Relaxed structures from a DFT study of an O vacancy holding one H in amorphous Ga-Zn oxide (Ga:Zn = 2:1)

They can include metastable forms and reference structures, such as a clean host or a free molecule. Learned potentials proposed many of the starting structures, and made any amorphous part.

A periodic cell (Ga48HO95Zn24, charge +1), relaxed in r2SCAN:
168
Lattice="12.9388 0 0 0 12.9388 0 0 0 12.9388" pbc="T T T"
Zn 0.465 2.933 0.048
Ga 5.587 4.818 0.13
O 1.212 8.81 0.097
O 7.392 1.332 0.217
O 3.826 5.42 0.216
O 4.204 8.476 0.315
O 8.877 4.854 0.442
Zn 3.837 12.863 0.472
Ga 9.154 0.888 0.609
O 6.128 6.555 0.63
Zn 10.428 3.654 0.667
O 6.953 9.366 0.74
Ga 5.199 9.963 0.835
O 11.691 10.119 1.035
Ga 9.952 6.209 1.189
Ga 0.929 7.39 1.212
Ga 4.306 6.963 1.366
O 1.933 12.452 1.36
O 10.375 1.976 1.542
Ga 6.3 1.888 1.595
O 5.961 3.727 1.555
Ga 10.545 11.578 1.64
O 9.676 7.899 1.719
O 4.851 0.774 1.83
O 0.448 2.488 1.921
O 2.519 7.123 2.156
Zn 8.202 9.087 2.157
O 12.109 12.512 2.224
O 8.99 12.694 2.161
Ga 11.932 1.405 2.322
O 10.706 4.925 2.285
O 12.434 7.469 2.308
Ga 11.189 8.864 2.344
O 4.808 10.057 2.586
O 9.747 10.262 2.723
Ga 0.886 11.918 2.799
O 2.913 4.116 2.872
Zn 6.521 5.169 3.004
O 4.954 6.514 3.097
Ga 1.164 3.521 3.233
O 1.209 10.088 3.189
O 7.136 1.57 3.274
Zn 3.104 10.068 3.375
Ga 2.502 5.854 3.49
O 8.18 6.003 3.505
O 0.75 5.248 3.629
Ga 7.852 12.781 3.568
Zn 4.696 12.934 3.643
Zn 4.24 3.299 3.821
Ga 9.624 4.879 3.783
O 7.437 9.03 3.943
O 11.81 1.722 4.145
Zn 12.372 6.553 4.121
Ga 5.924 10.036 4.089
O 6.381 11.827 4.084
O 11.537 9.175 4.221
O 3.373 11.736 4.313
Zn 9.972 1.742 4.445
O 5.87 4.069 4.457
O 0.877 12.659 4.503
O 9.059 3.349 4.623
Zn 9.838 10.009 4.635
Ga 0.372 9.321 4.706
O 4.74 1.656 4.771
Ga 6.559 2.436 4.839
O 1.402 2.747 4.886
O 10.774 5.828 4.915
Ga 4.8 7.133 4.851
Zn 7.794 7.37 4.858
O 8.958 0.241 5.001
O 4.622 9.004 5.054
O 3.171 6.273 5.184
Ga 0.308 1.261 5.276
O 0.728 7.594 5.284
Ga 2.245 11.789 5.773
O 6.224 6.798 5.932
O 0.98 10.412 6.056
O 8.978 10.649 6.144
O 9.182 7.937 6.323
Zn 3.742 1.602 6.414
Ga 9.889 6.24 6.419
O 7.219 2.188 6.512
Ga 1.907 6.69 6.539
Zn 8.869 3.3 6.625
Ga 1.167 3.542 6.601
O 2.079 0.53 6.684
O 8.39 5.162 6.684
Ga 9.021 12.413 6.658
O 12.75 2.233 6.861
O 0.611 5.275 6.987
Zn 4.165 9.257 7.015
O 2.929 3.256 7.078
O 3.576 11.08 7.052
Ga 6.753 5.741 7.352
O 2.458 8.205 7.539
Ga 9.146 9.387 7.485
O 10.608 12.75 7.461
Zn 0.925 9.35 7.652
O 4.888 0.836 7.841
O 7.593 12.576 7.85
Ga 6.678 1.268 7.993
O 9.879 2.5 7.978
O 10.699 5.734 7.984
Ga 11.429 1.456 8.054
O 2.978 5.822 8.128
O 5.677 4.484 8.16
Ga 3.829 4.235 8.34
O 10.68 9.954 8.343
Ga 12.494 5.968 8.405
O 12.799 7.749 8.41
O 4.909 8.14 8.432
Ga 4.161 12.166 8.389
O 12.769 0.106 8.509
Ga 1.514 0.685 8.47
O 7.76 9.697 8.644
Ga 11.611 11.605 8.71
O 7.589 6.65 8.774
Ga 3.365 7.379 9.064
O 0.131 10.338 9.11
Ga 9.325 6.181 9.205
Ga 7.274 11.358 9.233
Zn 6.615 8.239 9.301
Ga 11.734 8.845 9.439
O 2.659 12.514 9.407
O 1.531 2.247 9.452
O 5.413 11.332 9.485
O 7.123 2 9.636
O 10.185 7.672 9.838
O 11.543 2.061 9.905
Zn 9.664 2.874 9.905
Zn 6.068 3.591 9.923
O 4.08 3.366 10.021
O 12.724 5.228 10.077
Zn 1.683 10.971 10.134
Zn 0.039 3.289 10.245
O 9.195 4.722 10.321
O 3.129 9.674 10.431
O 10.916 12.093 10.369
Ga 2.775 2.328 10.827
O 2.87 6.852 10.791
O 7.883 11.988 10.811
Ga 4.795 10.305 10.912
O 6.008 8.887 11.056
Zn 7.707 0.947 11.175
Ga 11.21 0.734 11.297
O 11.733 9.055 11.287
Zn 9.539 11.212 11.436
O 6.521 4.561 11.526
O 9.572 1.663 11.637
Ga 10.024 8.126 11.642
O 1.805 3.689 11.731
Ga 8.208 5.284 11.763
O 8.272 7.172 11.794
O 0.75 11.37 11.808
Ga 2.441 5.439 11.928
Ga 12.255 5.64 11.856
Zn 2.747 8.499 11.921
H 9.279 9.601 11.956
O 2.737 0.942 12.068
O 11.866 3.921 12.345
O 12.708 1.127 12.387
O 10.918 6.699 12.533
Ga 6.739 7.962 12.487
Ga 12.791 9.931 12.515
O 4.68 11.235 12.558
Ga 1.183 12.925 12.661
O 0.885 6.052 12.804
O 10.203 12.368 12.904

A periodic cell (Ga48HO95Zn24, charge +1), relaxed in HSE06:
168
Lattice="12.9388 0 0 0 12.9388 0 0 0 12.9388" pbc="T T T"
Zn 0.463 2.933 0.048
Ga 5.591 4.816 0.127
O 1.203 8.793 0.08
O 7.407 1.321 0.233
O 3.832 5.415 0.204
O 4.201 8.476 0.327
O 8.889 4.865 0.43
Zn 3.842 12.871 0.47
Ga 9.162 0.878 0.623
O 6.119 6.555 0.613
Zn 10.431 3.66 0.679
O 6.954 9.353 0.743
Ga 5.207 9.955 0.838
O 11.698 10.117 1.037
Ga 9.96 6.214 1.179
Ga 0.93 7.382 1.203
Ga 4.307 6.954 1.359
O 1.93 12.465 1.361
O 10.389 1.972 1.528
O 5.972 3.722 1.543
Ga 6.31 1.888 1.599
Ga 10.553 11.576 1.649
O 9.688 7.893 1.729
O 4.858 0.783 1.829
O 0.442 2.494 1.925
O 2.518 7.102 2.141
Zn 8.21 9.08 2.16
O 12.117 12.512 2.22
O 9.014 12.711 2.197
Ga 11.935 1.4 2.32
O 10.693 4.935 2.286
O 12.444 7.473 2.303
Ga 11.197 8.863 2.338
O 4.816 10.07 2.585
O 9.754 10.262 2.722
Ga 0.891 11.926 2.802
O 2.902 4.113 2.878
Zn 6.52 5.163 3.014
O 4.953 6.517 3.091
Ga 1.158 3.524 3.233
O 1.219 10.101 3.19
O 7.127 1.568 3.289
Zn 3.115 10.086 3.377
Ga 2.497 5.851 3.483
O 8.174 5.997 3.524
O 0.75 5.247 3.629
Ga 7.854 12.786 3.581
Zn 4.706 12.931 3.644
Zn 4.229 3.289 3.819
Ga 9.626 4.891 3.791
O 7.429 9.024 3.938
O 11.807 1.7 4.139
Zn 12.376 6.557 4.12
Ga 5.927 10.032 4.085
O 6.389 11.821 4.082
O 11.554 9.182 4.208
O 3.371 11.745 4.32
Zn 9.968 1.738 4.435
O 5.86 4.052 4.449
O 0.877 12.664 4.503
O 9.095 3.358 4.632
Zn 9.87 10.024 4.632
Ga 0.383 9.323 4.696
O 4.726 1.65 4.777
Ga 4.798 7.131 4.843
Ga 6.531 2.422 4.85
O 1.385 2.754 4.886
O 10.77 5.848 4.918
Zn 7.786 7.375 4.869
O 8.946 0.251 5.019
O 4.635 8.999 5.054
O 3.164 6.285 5.17
Ga 0.304 1.264 5.269
O 0.729 7.6 5.285
Ga 2.243 11.788 5.776
O 6.211 6.783 5.93
O 0.985 10.407 6.048
O 9.008 10.654 6.143
O 9.178 7.938 6.335
Zn 3.734 1.592 6.426
Ga 9.886 6.245 6.423
O 7.201 2.193 6.517
Ga 1.905 6.687 6.531
Zn 8.855 3.304 6.624
Ga 1.162 3.54 6.601
O 2.074 0.522 6.688
O 8.391 5.17 6.695
Ga 9.022 12.413 6.664
O 12.75 2.229 6.856
O 0.616 5.274 6.997
Zn 4.153 9.254 7.014
O 2.922 3.254 7.076
O 3.573 11.079 7.054
Ga 6.753 5.743 7.355
O 2.448 8.191 7.545
Ga 9.147 9.393 7.484
O 10.596 12.753 7.483
Zn 0.912 9.341 7.643
O 4.888 0.819 7.838
O 7.59 12.574 7.845
Ga 6.672 1.26 7.994
Ga 11.425 1.46 8.05
O 9.883 2.507 7.975
O 10.694 5.751 7.986
O 2.987 5.812 8.113
O 5.676 4.49 8.164
Ga 3.833 4.228 8.331
Ga 12.487 5.974 8.404
O 12.782 7.753 8.413
O 4.894 8.142 8.439
O 10.67 9.963 8.357
Ga 4.154 12.159 8.393
O 12.761 0.11 8.501
Ga 1.506 0.678 8.469
O 7.75 9.705 8.624
Ga 11.608 11.611 8.722
O 7.584 6.656 8.773
Ga 3.364 7.357 9.054
O 0.127 10.341 9.103
Ga 9.318 6.191 9.204
Ga 7.266 11.358 9.225
Zn 6.606 8.249 9.294
Ga 11.729 8.854 9.44
O 2.651 12.511 9.398
O 1.534 2.237 9.45
O 5.409 11.334 9.49
O 7.096 1.983 9.64
O 10.18 7.677 9.839
O 11.551 2.071 9.897
Zn 9.68 2.888 9.901
Zn 6.059 3.585 9.927
O 4.072 3.357 10.009
O 12.716 5.231 10.072
Zn 1.678 10.972 10.143
Zn 0.054 3.295 10.232
O 9.187 4.731 10.314
O 10.932 12.102 10.384
O 3.135 9.697 10.457
Ga 2.773 2.326 10.823
O 2.87 6.843 10.782
O 7.887 11.982 10.794
Ga 4.801 10.313 10.924
O 6.006 8.889 11.06
Zn 7.713 0.94 11.177
Ga 11.219 0.753 11.284
O 11.727 9.063 11.284
Zn 9.54 11.225 11.437
O 6.526 4.553 11.53
O 9.577 1.652 11.628
Ga 10.027 8.124 11.637
O 1.806 3.689 11.723
Ga 8.206 5.285 11.759
O 8.272 7.168 11.793
O 0.753 11.364 11.823
Ga 2.442 5.437 11.926
Ga 12.257 5.637 11.852
Zn 2.755 8.496 11.918
H 9.277 9.585 11.969
O 2.737 0.941 12.062
O 12.715 1.125 12.375
O 11.87 3.927 12.353
O 10.926 6.702 12.527
Ga 6.744 7.962 12.482
Ga 12.79 9.925 12.515
O 4.699 11.235 12.57
Ga 1.185 12.923 12.66
O 0.887 6.049 12.794
O 10.183 12.353 12.925

A periodic cell (Ga48HO95Zn24, net moment 1 μB), relaxed in r2SCAN:
168
Lattice="12.9388 0 0 0 12.9388 0 0 0 12.9388" pbc="T T T"
O 7.331 0.976 0.106
Zn 0.411 2.992 0.082
O 4.729 8.064 0.089
O 1.423 8.771 0.07
O 9.834 11.974 0.089
Zn 10.047 3.104 0.228
O 3.782 5.297 0.168
Ga 5.391 4.378 0.267
O 8.933 4.72 0.522
Zn 3.701 12.8 0.492
Ga 8.162 12.383 0.713
O 7.096 9.533 0.826
O 6.145 5.825 1.137
O 11.901 10.128 1.112
Ga 5.799 10.903 1.111
Ga 10.074 6.045 1.212
Ga 1.037 7.342 1.165
O 5.196 2.872 1.303
Ga 4.448 6.777 1.383
O 1.891 12.484 1.401
Ga 6.266 1.431 1.532
O 9.773 7.861 1.5
Ga 10.649 11.521 1.692
O 10.291 2.005 1.785
O 5.139 12.878 1.821
O 0.54 2.485 1.931
O 2.633 7.09 2.09
Zn 8.31 8.939 2.217
O 12.122 12.57 2.2
Ga 11.941 1.498 2.306
O 12.549 7.445 2.261
Ga 11.28 8.793 2.294
O 8.897 12.46 2.411
O 4.925 10.059 2.532
O 10.832 5.127 2.559
O 9.892 10.139 2.724
O 2.956 4.192 2.859
Ga 0.859 11.941 2.865
Zn 6.661 5.606 3.006
Zn 3.154 10.176 3.148
O 7.148 1.454 3.205
Zn 4.494 3.239 3.236
Ga 1.246 3.563 3.226
O 4.948 6.726 3.233
O 1.248 10.108 3.192
Ga 2.579 5.906 3.528
Zn 9.723 1.861 3.717
O 0.828 5.278 3.677
O 8.321 6.267 3.676
Ga 7.799 12.703 3.838
Zn 4.729 12.883 3.846
Ga 9.624 4.984 3.921
O 6.014 4.121 4.013
O 7.486 9.069 3.978
O 11.675 1.764 4.13
Zn 12.303 6.446 4.055
Ga 5.913 9.976 4.138
O 11.622 9.041 4.212
O 3.267 11.757 4.267
O 6.34 11.769 4.38
O 8.884 3.389 4.53
O 4.795 1.754 4.574
Zn 10.016 9.998 4.641
O 0.776 12.672 4.572
Ga 6.732 2.613 4.668
Ga 0.453 9.252 4.697
O 1.363 2.745 4.87
O 8.973 0.463 5.049
Ga 4.8 7.177 4.996
Zn 7.821 7.52 5.079
Ga 0.152 1.332 5.197
O 10.833 5.743 5.152
O 4.667 9.034 5.179
O 3.192 6.275 5.259
O 0.748 7.537 5.289
Ga 2.203 11.792 5.784
O 6.243 6.793 6.037
O 0.974 10.374 6.072
O 9.214 10.748 6.127
Zn 3.781 1.699 6.22
O 7.138 2.356 6.434
Zn 8.91 3.265 6.527
O 9.252 7.99 6.454
Ga 1.19 3.553 6.578
Ga 9.883 6.252 6.581
Ga 1.887 6.673 6.563
Ga 9.138 12.536 6.638
O 2.204 0.531 6.679
O 8.399 5.148 6.748
O 12.785 2.239 6.857
O 2.956 3.276 7.04
O 0.598 5.27 7.06
Zn 4.125 9.293 7.101
O 3.561 11.104 7.057
Ga 6.78 5.726 7.446
Ga 9.204 9.511 7.512
O 2.404 8.178 7.611
O 10.674 12.798 7.55
O 4.91 0.909 7.698
Zn 0.861 9.335 7.691
O 7.652 12.672 7.771
Ga 6.693 1.35 7.894
O 9.908 2.555 7.941
Ga 11.478 1.521 8.042
O 2.993 5.776 8.156
O 10.636 5.759 8.182
O 5.691 4.486 8.252
Ga 4.178 12.271 8.315
Ga 1.586 0.711 8.419
Ga 3.845 4.186 8.366
Ga 12.458 5.999 8.447
O 12.658 7.803 8.439
O 4.878 8.16 8.487
O 7.686 9.814 8.474
O 12.836 0.163 8.575
O 10.607 10.07 8.589
O 7.57 6.728 8.821
Ga 11.686 11.671 8.805
Ga 3.361 7.327 9.078
O 0.145 10.354 9.183
Ga 7.292 11.464 9.167
Zn 6.623 8.353 9.263
O 1.632 2.27 9.397
Ga 9.259 6.259 9.395
O 2.713 12.561 9.417
O 5.442 11.523 9.465
O 7.16 2.004 9.571
Ga 11.674 8.868 9.585
O 11.634 2.229 9.83
Zn 9.677 3.078 9.805
Zn 6.094 3.553 9.996
O 10.088 7.752 10.024
O 4.1 3.325 10.057
O 12.761 5.266 10.107
Zn 0.206 3.361 10.162
Zn 1.754 11.001 10.158
O 9.021 4.8 10.473
O 3.217 9.757 10.537
O 11.017 12.232 10.47
O 8.034 12.028 10.721
Ga 2.791 2.293 10.848
O 2.874 6.851 10.803
Ga 4.86 10.485 10.915
O 6.217 9.233 10.959
Zn 7.914 1.01 11.094
Ga 11.246 0.966 11.197
Zn 9.672 11.117 11.291
O 11.729 9.083 11.428
O 9.641 1.909 11.521
O 1.743 3.663 11.679
O 6.475 4.312 11.723
O 0.814 11.374 11.844
Ga 2.415 5.417 11.897
Ga 12.208 5.548 11.879
Ga 9.948 8.118 11.865
H 9.202 9.57 11.934
Ga 8.012 5.306 11.998
O 7.999 7.182 12.033
Zn 3.069 8.473 11.99
O 2.679 0.951 12.13
O 12.63 1.151 12.446
O 11.762 3.866 12.413
O 10.861 6.596 12.497
Ga 6.535 8.277 12.501
Ga 0.011 9.885 12.559
O 4.721 11.287 12.591
Ga 1.098 0.008 12.707
O 0.858 5.993 12.794

A periodic cell (Ga48HO95Zn24, net moment 1 μB), relaxed in HSE06:
168
Lattice="12.9388 0 0 0 12.9388 0 0 0 12.9388" pbc="T T T"
O 7.341 0.974 0.119
Zn 0.405 2.996 0.088
O 4.743 8.049 0.087
O 1.412 8.757 0.065
O 9.829 11.961 0.102
Zn 10.053 3.108 0.234
O 3.791 5.287 0.151
Ga 5.399 4.372 0.264
O 8.938 4.73 0.496
Zn 3.704 12.804 0.484
Ga 8.178 12.396 0.736
O 7.093 9.538 0.821
O 11.897 10.116 1.107
Ga 5.8 10.899 1.114
O 6.131 5.803 1.164
Ga 10.067 6.049 1.209
Ga 1.035 7.334 1.169
O 5.208 2.861 1.29
Ga 4.448 6.759 1.369
O 1.891 12.497 1.397
Ga 6.271 1.422 1.536
O 9.78 7.848 1.546
Ga 10.663 11.513 1.689
O 10.3 2.003 1.786
O 5.138 12.88 1.817
O 0.522 2.507 1.943
O 2.638 7.074 2.062
Zn 8.317 8.951 2.211
O 12.129 12.57 2.193
Ga 11.94 1.496 2.316
O 12.563 7.457 2.275
Ga 11.282 8.79 2.3
O 8.907 12.466 2.425
O 10.823 5.11 2.535
O 4.929 10.062 2.535
O 9.898 10.149 2.724
O 2.955 4.175 2.855
Ga 0.865 11.954 2.862
Zn 6.648 5.567 3.029
O 7.128 1.44 3.222
Zn 4.491 3.22 3.211
Ga 1.238 3.587 3.228
O 4.875 6.656 3.249
O 1.253 10.126 3.195
Zn 3.158 10.186 3.154
Ga 2.64 5.901 3.513
Zn 9.727 1.867 3.726
O 0.868 5.307 3.674
O 8.305 6.239 3.688
Ga 7.804 12.699 3.842
Zn 4.741 12.862 3.841
Ga 9.643 4.989 3.914
O 6.001 4.081 4.024
O 7.475 9.051 3.967
O 11.675 1.732 4.134
Zn 12.345 6.467 4.082
Ga 5.918 9.967 4.137
O 11.635 9.069 4.207
O 3.276 11.752 4.28
O 6.353 11.754 4.375
O 8.934 3.402 4.537
O 4.777 1.734 4.584
Zn 10.037 10.024 4.639
O 0.796 12.69 4.561
Ga 6.654 2.557 4.694
Ga 0.457 9.273 4.694
O 1.341 2.769 4.87
Ga 4.797 7.165 5.006
O 8.962 0.457 5.059
O 10.838 5.779 5.135
Zn 7.823 7.511 5.074
Ga 0.159 1.34 5.195
O 4.682 9.018 5.179
O 3.18 6.29 5.268
O 0.739 7.569 5.317
Ga 2.206 11.797 5.786
O 6.241 6.775 6.032
O 0.973 10.389 6.069
O 9.224 10.752 6.129
Zn 3.768 1.696 6.24
O 7.129 2.342 6.439
Zn 8.901 3.268 6.513
O 9.245 7.99 6.46
Ga 1.183 3.56 6.58
Ga 9.889 6.258 6.57
Ga 1.882 6.681 6.563
Ga 9.13 12.534 6.644
O 2.196 0.529 6.685
O 8.409 5.156 6.763
O 12.783 2.242 6.853
O 2.946 3.281 7.045
O 0.601 5.277 7.068
Zn 4.115 9.292 7.096
O 3.562 11.106 7.059
Ga 6.787 5.724 7.446
Ga 9.205 9.513 7.508
O 2.399 8.175 7.618
O 10.652 12.805 7.568
O 4.908 0.896 7.701
Zn 0.854 9.335 7.68
O 7.644 12.668 7.773
Ga 6.686 1.34 7.901
O 9.91 2.568 7.936
Ga 11.469 1.526 8.031
O 5.689 4.492 8.249
O 2.996 5.777 8.156
O 10.64 5.782 8.171
Ga 4.17 12.267 8.32
Ga 1.574 0.707 8.423
Ga 3.846 4.191 8.36
Ga 12.457 6.007 8.449
O 12.661 7.806 8.448
O 12.825 0.163 8.544
O 4.865 8.166 8.493
O 7.691 9.82 8.47
O 10.61 10.071 8.579
O 7.565 6.731 8.819
Ga 11.679 11.678 8.806
Ga 3.359 7.321 9.076
O 0.142 10.361 9.173
Ga 7.285 11.462 9.164
Zn 6.616 8.361 9.252
O 1.623 2.26 9.404
Ga 9.257 6.268 9.377
O 2.701 12.554 9.407
O 5.438 11.523 9.467
O 7.132 1.991 9.579
Ga 11.68 8.881 9.575
O 11.639 2.226 9.819
Zn 9.696 3.088 9.802
O 4.088 3.322 10.045
Zn 6.079 3.55 9.997
O 10.09 7.757 10.01
O 12.748 5.269 10.105
Zn 0.202 3.365 10.167
Zn 1.748 10.998 10.169
O 9.023 4.813 10.456
O 11.03 12.236 10.475
O 3.221 9.77 10.561
O 8.036 12.027 10.708
Ga 2.783 2.298 10.845
O 2.874 6.846 10.8
Ga 4.864 10.491 10.92
O 6.213 9.236 10.956
Zn 7.915 1.008 11.096
Ga 11.254 0.974 11.187
Zn 9.669 11.135 11.294
O 11.735 9.084 11.415
O 9.649 1.906 11.51
O 1.743 3.667 11.678
O 6.475 4.324 11.719
Ga 9.965 8.118 11.84
Ga 2.413 5.418 11.898
Ga 12.206 5.553 11.879
O 0.813 11.368 11.859
Ga 8.017 5.311 11.978
O 7.992 7.181 12.033
Zn 3.069 8.467 11.992
H 9.214 9.553 11.973
O 2.68 0.951 12.118
O 12.643 1.155 12.428
O 11.766 3.871 12.399
O 10.867 6.611 12.501
Ga 6.541 8.287 12.493
Ga 0.009 9.876 12.56
O 4.736 11.292 12.594
Ga 1.102 0.009 12.702
O 0.856 5.992 12.79

A periodic cell (Ga48HO95Zn24, charge -1), relaxed in r2SCAN:
168
Lattice="12.9388 0 0 0 12.9388 0 0 0 12.9388" pbc="T T T"
O 4.635 8.046 0.021
Zn 0.418 2.98 0.088
O 1.365 8.778 0.051
O 7.377 1.01 0.197
Zn 10.058 3.085 0.178
Ga 5.442 4.495 0.241
O 3.782 5.315 0.173
O 9.695 11.972 0.155
O 8.95 4.705 0.49
Zn 3.757 12.743 0.512
O 7.04 9.189 0.872
Ga 8.007 12.294 0.892
O 6.163 5.993 1.084
O 11.866 10.176 1.107
Ga 6.056 10.799 1.061
Ga 10.098 6.031 1.182
Ga 1.007 7.355 1.157
O 5.355 3.078 1.365
Ga 4.396 6.831 1.369
O 1.89 12.438 1.391
O 9.8 7.836 1.486
Ga 6.271 1.527 1.554
Ga 10.586 11.575 1.718
O 10.333 2.065 1.758
O 4.942 0.303 1.908
O 0.551 2.494 1.942
O 2.6 7.114 2.075
Zn 8.294 8.809 2.244
O 12.107 12.589 2.196
Ga 11.944 1.517 2.323
O 12.536 7.484 2.269
Ga 11.258 8.835 2.28
O 10.851 5.127 2.537
O 4.977 10.142 2.505
O 9.002 12.607 2.516
O 9.818 10.139 2.689
Ga 0.829 11.944 2.845
O 2.971 4.191 2.862
Zn 6.639 5.612 2.968
Zn 3.186 10.281 3.059
Zn 4.53 3.273 3.243
Ga 1.259 3.584 3.226
O 4.858 6.662 3.23
O 1.279 10.131 3.182
O 7.162 1.493 3.253
Ga 2.627 5.918 3.51
Zn 9.658 1.828 3.634
O 8.31 6.282 3.64
O 0.856 5.307 3.656
Zn 4.721 0.008 3.832
Ga 9.627 4.993 3.887
Ga 7.804 12.735 3.888
Zn 12.316 6.455 4.03
O 7.489 9.084 4.009
O 11.641 1.747 4.14
O 6.036 4.168 4.062
Ga 5.918 10.023 4.128
O 11.62 9.154 4.18
O 3.325 11.753 4.31
O 6.34 11.81 4.417
O 8.93 3.397 4.504
O 4.808 1.811 4.641
Zn 9.951 10.035 4.598
O 0.807 12.689 4.553
Ga 6.684 2.618 4.716
Ga 0.454 9.285 4.676
O 1.343 2.76 4.867
Ga 4.8 7.182 4.994
O 8.937 0.522 5.132
O 10.831 5.779 5.111
Zn 7.811 7.514 5.078
Ga 0.14 1.334 5.178
O 4.707 9.032 5.182
O 3.178 6.3 5.263
O 0.709 7.567 5.292
Ga 2.23 11.792 5.788
O 6.242 6.763 6.022
O 0.988 10.386 6.067
O 9.205 10.755 6.131
Zn 3.808 1.685 6.277
O 9.246 7.984 6.448
O 7.129 2.399 6.481
Zn 8.945 3.24 6.471
Ga 1.864 6.69 6.542
Ga 1.193 3.544 6.581
Ga 9.889 6.251 6.555
O 2.225 0.525 6.695
O 8.417 5.131 6.729
Ga 9.134 12.536 6.669
O 12.797 2.215 6.861
O 0.598 5.268 7.035
O 2.95 3.263 7.062
Zn 4.144 9.29 7.096
O 3.57 11.097 7.089
Ga 6.791 5.694 7.425
Ga 9.208 9.505 7.504
O 2.406 8.178 7.597
O 10.666 12.767 7.595
Zn 0.864 9.342 7.681
O 4.933 0.904 7.764
O 7.642 12.664 7.793
Ga 6.722 1.357 7.93
O 9.91 2.511 7.898
Ga 11.487 1.491 8.035
O 10.655 5.749 8.145
O 2.985 5.768 8.152
O 5.689 4.479 8.254
Ga 1.589 0.702 8.428
Ga 3.842 4.185 8.376
Ga 12.471 5.988 8.433
O 12.68 7.79 8.44
Ga 4.193 12.252 8.356
O 4.884 8.137 8.475
O 7.694 9.798 8.481
O 12.845 0.13 8.575
O 10.627 10.043 8.565
O 7.58 6.705 8.793
Ga 11.683 11.648 8.839
Ga 3.358 7.319 9.063
O 0.153 10.334 9.191
Ga 7.287 11.446 9.178
Zn 6.63 8.328 9.263
O 1.62 2.257 9.416
Ga 9.272 6.231 9.356
O 2.717 12.561 9.432
O 5.443 11.475 9.498
O 7.228 2.012 9.611
Ga 11.678 8.848 9.58
O 11.625 2.192 9.814
Zn 9.593 2.975 9.756
Zn 6.097 3.531 9.99
O 10.1 7.724 9.991
O 4.105 3.309 10.059
O 12.779 5.249 10.086
Zn 0.178 3.333 10.188
Zn 1.763 10.994 10.16
O 9.058 4.747 10.408
O 3.226 9.758 10.532
O 11.018 12.192 10.515
O 8.017 12.023 10.722
O 2.835 6.839 10.779
Ga 2.793 2.277 10.858
O 6.211 9.146 10.979
Ga 4.883 10.436 10.973
Ga 11.256 0.947 11.195
Zn 7.898 0.972 11.217
O 11.704 9.075 11.42
Zn 9.624 11.136 11.37
O 9.65 1.886 11.509
O 1.758 3.656 11.693
O 6.484 4.369 11.68
Ga 9.913 8.097 11.83
O 0.804 11.374 11.829
Ga 8.084 5.262 11.926
Ga 2.414 5.414 11.898
Ga 12.219 5.543 11.851
O 8.03 7.12 11.925
H 9.177 9.546 11.937
Zn 2.995 8.474 11.961
O 2.71 0.926 12.126
O 12.66 1.145 12.424
O 11.788 3.849 12.363
O 10.859 6.578 12.458
Ga 6.487 8.084 12.484
Ga 12.902 9.909 12.551
O 4.789 11.233 12.648
Ga 1.132 -0.001 12.699
O 0.852 5.991 12.794
